Relaxed surfaces of ZrPbO4 (Cmmm)

Miller indices refer to the conventional cell with roughly a = 6.9 Å, b = 7.0 Å, c = 3.3 Å. A slab's termination, or an adsorbate's site, needn't be the most stable one. Unless it was free, the lattice is the bulk crystal's, which may come from another functional.

A (100) slab (20 O, 5 Pb and 5 Zr atoms), relaxed in r2SCAN+rVV10:
30
Lattice="3.3027 0 0 0 6.9981 0 0 0 31.5154" pbc="T T F"
O 1.651 0 7.531
Zr 0 0 8.631
O 0 2.165 8.6
O 0 4.833 8.6
Pb 1.651 3.499 8.906
O 1.651 0 10.109
O 1.651 3.499 10.991
Pb 1.651 0 12.23
O 0 1.422 12.3
Zr 0 3.499 12.347
O 0 5.576 12.3
O 1.651 3.499 13.601
O 1.651 0 14.442
Zr 0 0 15.758
O 0 2.11 15.758
Pb 1.651 3.499 15.758
O 0 4.888 15.758
O 1.651 0 17.073
O 1.651 3.499 17.915
O 0 1.422 19.215
Zr 0 3.499 19.168
O 0 5.576 19.215
Pb 1.651 0 19.285
O 1.651 3.499 20.524
O 1.651 0 21.406
Pb 1.651 3.499 22.61
Zr 0 0 22.884
O 0 2.165 22.915
O 0 4.833 22.915
O 1.651 0 23.984

A (110) slab (12 O, 3 Pb and 3 Zr atoms), relaxed in r2SCAN+rVV10 with the first 8 atoms held:
18
Lattice="3.3027 0 0 0 4.9325 0 0 0 29.2435" pbc="T T F"
O 0 3.476 11.879
O 1.651 0.951 12.432
Zr 0 0.032 13.358
O 1.651 4.045 14.283
O 0 1.521 14.837
Pb 1.651 2.514 15.824
O 0 3.507 16.811
O 1.651 0.983 17.365
O 1.651 0.638 7.492
Zr 0 0.071 8.457
O 1.651 3.789 9.269
O 0 1.366 9.963
Pb 1.651 2.48 10.902
Zr 0 0.063 18.29
O 1.651 4.046 19.192
O 0 1.446 19.855
Pb 1.651 2.596 20.781
O 0 3.272 21.88

A (100) slab (28 O, 7 Pb and 7 Zr atoms), relaxed in r2SCAN+rVV10 with the first 8 atoms held:
42
Lattice="3.3027 0 0 0 6.9981 0 0 0 38.4685" pbc="T T F"
O 1.651 0 17.062
O 1.651 3.499 17.93
Pb 1.651 0 19.234
O 0 1.4 19.234
Zr 0 3.499 19.234
O 0 5.598 19.234
O 1.651 3.499 20.539
O 1.651 0 21.406
O 1.651 0 7.515
Zr 0 0 8.615
O 0 2.165 8.608
O 0 4.833 8.608
Pb 1.651 3.499 8.924
O 1.651 0 10.095
O 1.651 3.499 11.009
Pb 1.651 0 12.212
O 0 1.42 12.3
O 0 5.578 12.3
Zr 0 3.499 12.372
O 1.651 3.499 13.621
O 1.651 0 14.429
Zr 0 0 15.729
O 0 2.105 15.756
Pb 1.651 3.499 15.789
O 0 4.893 15.756
Zr 0 0 22.74
O 0 2.105 22.712
Pb 1.651 3.499 22.679
O 0 4.893 22.712
O 1.651 0 24.039
O 1.651 3.499 24.848
Zr 0 3.499 26.097
O 0 1.42 26.168
O 0 5.578 26.168
Pb 1.651 0 26.256
O 1.651 3.499 27.459
O 1.651 0 28.374
Pb 1.651 3.499 29.544
Zr 0 0 29.854
O 0 2.165 29.861
O 0 4.833 29.861
O 1.651 0 30.953
